Relaxed structures: Pm-3m YMg(110) on Fd-3m Ca2Nb2O7(110)

4 cells of YMg(110) on 1 of Ca2Nb2O7(110), with [001] along [1-10]; the film is strained by −3.2% and −3.2% in the plane and +1.3% along its normal. The learned potential PET-MAD placed the film on the substrate, for up to three pairs of terminations. DFT then relaxed up to 6 Å on each side of the interface, with the rest of the substrate held and the rest of the film rigid, and the same atoms of each slab alone.

The interface (20 Ca, 20 Mg, 20 Nb, 70 O and 20 Y atoms), relaxed in r2SCAN+rVV10:
150
Lattice="7.3645 0 0 0 10.415 0 0 0 44.8" pbc="T T F"
O 1.492 2.868 6.82
O 5.863 2.868 6.828
Nb 7.36 3.786 7.321
Ca 3.673 4.006 7.376
O 1.39 5.416 7.59
O 5.986 5.421 7.589
O 3.684 6.147 8.778
Ca 1.875 1.319 9.029
Ca 5.483 1.318 9.032
O 3.678 2.783 9.099
O 0.001 3.284 9.13
Nb 1.745 6.417 9.144
Nb 5.614 6.416 9.146
O 0 7.291 9.053
O 3.681 10.117 9.089
O 7.363 0.307 9.299
O 2.253 7.931 10.301
O 5.115 7.932 10.304
O 1.471 5.232 10.537
O 5.891 5.231 10.538
Nb 3.682 9.238 10.682
Ca 0.001 9.172 10.84
Nb 0 3.808 11.02
Ca 3.682 3.805 11.062
O 1.462 2.675 11.333
O 5.9 2.676 11.33
O 2.259 0.065 11.357
O 5.102 0.066 11.36
O 0 0.596 12.765
Nb 1.841 1.302 12.765
Nb 5.523 1.302 12.765
O 3.682 2.008 12.765
O 0 4.612 12.765
O 3.682 5.207 12.765
Ca 1.841 6.509 12.765
Ca 5.523 6.509 12.765
O 0 7.811 12.765
O 3.682 8.407 12.765
O 2.262 0 14.185
O 5.102 0 14.185
O 1.42 2.604 14.185
O 5.945 2.604 14.185
Nb 0 3.906 14.606
Ca 3.682 3.906 14.606
Ca 0 9.113 14.606
Nb 3.682 9.113 14.606
O 1.42 5.207 15.027
O 5.945 5.207 15.027
O 2.262 7.811 15.027
O 5.102 7.811 15.027
O 0 0 16.447
Ca 1.841 1.302 16.447
Ca 5.523 1.302 16.447
O 3.682 2.604 16.447
O 0 3.2 16.447
O 3.682 5.803 16.447
Nb 1.841 6.509 16.447
Nb 5.523 6.509 16.447
O 0 7.215 16.447
O 3.682 9.819 16.447
O 1.42 5.207 17.867
O 5.945 5.207 17.867
O 2.262 7.811 17.867
O 5.102 7.811 17.867
Nb 0 3.906 18.288
Ca 3.682 3.906 18.288
Ca 0 9.113 18.288
Nb 3.682 9.113 18.288
O 2.262 0 18.709
O 5.102 0 18.709
O 1.42 2.604 18.709
O 5.945 2.604 18.709
O 3.651 5.312 19.952
Ca 1.836 6.558 20.024
O 7.354 0.546 20.132
Nb 5.573 1.302 20.104
O 3.697 2.007 20.098
O 0.049 4.706 20.132
Ca 5.474 6.594 20.085
Nb 1.865 1.298 20.158
O 7.358 7.864 20.21
O 3.682 8.45 20.246
O 1.376 2.649 21.411
O 5.977 2.684 21.436
Ca 3.698 3.886 21.595
O 2.206 10.388 21.565
O 5.127 10.399 21.567
Nb 7.34 4.143 22.03
Ca 7.344 9.139 21.977
O 5.688 5.31 22.097
Nb 3.78 9.068 22.22
O 1.747 5.068 22.409
O 2.116 7.887 22.739
O 5.13 7.893 22.675
Ca 1.826 1.326 23.338
Ca 5.549 1.403 23.312
O 3.665 2.526 23.378
O 0.073 2.842 23.578
Nb 1.585 6.441 23.86
O 3.715 10.136 23.917
Nb 5.769 6.012 23.964
O 7.323 0.18 24.176
O 3.604 6.001 24.375
O 7.309 7.214 24.573
Ca 3.494 3.798 24.959
Nb 6.967 3.98 25.032
O 1.361 4.937 25.528
O 5.482 2.313 25.674
O 2.038 1.952 25.834
Y 3.776 0.703 25.89
O 5.44 5.216 26.009
Y 0.032 0.956 26.088
Y 3.652 6.408 26.643
Y 7.335 6.38 26.788
Mg 1.634 3.472 27.261
Mg 1.79 8.879 27.309
Mg 5.466 3.538 27.409
Mg 5.533 8.918 27.382
Mg 1.813 1.143 29.418
Mg 5.425 1.145 29.414
Mg 1.797 6.383 29.62
Mg 5.458 6.376 29.651
Y 3.623 8.964 29.828
Y 7.327 8.975 29.829
Y 3.585 3.769 29.947
Y 7.31 3.756 29.929
Y 3.619 1.157 32.544
Y 7.302 1.157 32.544
Mg 1.778 3.761 32.544
Mg 5.461 3.761 32.544
Y 3.619 6.364 32.544
Y 7.302 6.364 32.544
Mg 1.778 8.968 32.544
Mg 5.461 8.968 32.544
Mg 1.777 1.156 35.201
Mg 5.459 1.156 35.201
Mg 1.777 6.364 35.201
Mg 5.459 6.364 35.201
Y 3.614 3.759 35.298
Y 7.296 3.759 35.298
Y 3.614 8.966 35.298
Y 7.296 8.966 35.298
Y 3.621 1.146 37.849
Y 7.303 1.146 37.849
Y 3.621 6.354 37.849
Y 7.303 6.354 37.849
Mg 1.778 3.75 38.007
Mg 5.46 3.75 38.007
Mg 1.778 8.958 38.007
Mg 5.46 8.958 38.007

The strained slab of Pm-3m YMg(110) alone (20 Mg and 20 Y atoms), relaxed in r2SCAN+rVV10:
40
Lattice="7.3645 0 0 0 10.415 0 0 0 24" pbc="T T F"
Mg 1.805 3.841 6.364
Mg 5.492 3.841 6.364
Mg 1.809 9.049 6.364
Mg 5.487 9.049 6.364
Y 3.648 1.239 6.746
Y 7.331 1.236 6.746
Y 3.648 6.444 6.746
Y 7.331 6.446 6.746
Y 3.648 3.842 9.166
Y 7.33 3.842 9.166
Y 3.648 9.049 9.166
Y 7.33 9.05 9.166
Mg 1.808 1.238 9.385
Mg 5.489 1.238 9.385
Mg 1.807 6.446 9.385
Mg 5.489 6.446 9.385
Y 3.648 1.239 12.006
Y 7.331 1.239 12.006
Mg 1.807 3.843 12.006
Mg 5.489 3.843 12.006
Y 3.648 6.447 12.006
Y 7.331 6.447 12.006
Mg 1.807 9.051 12.006
Mg 5.489 9.051 12.006
Mg 1.806 1.238 14.663
Mg 5.488 1.238 14.663
Mg 1.806 6.446 14.663
Mg 5.488 6.446 14.663
Y 3.643 3.841 14.76
Y 7.325 3.841 14.76
Y 3.643 9.049 14.76
Y 7.325 9.049 14.76
Y 3.649 1.229 17.311
Y 7.332 1.229 17.311
Y 3.649 6.436 17.311
Y 7.332 6.436 17.311
Mg 1.807 3.833 17.469
Mg 5.489 3.833 17.469
Mg 1.807 9.04 17.469
Mg 5.489 9.04 17.469
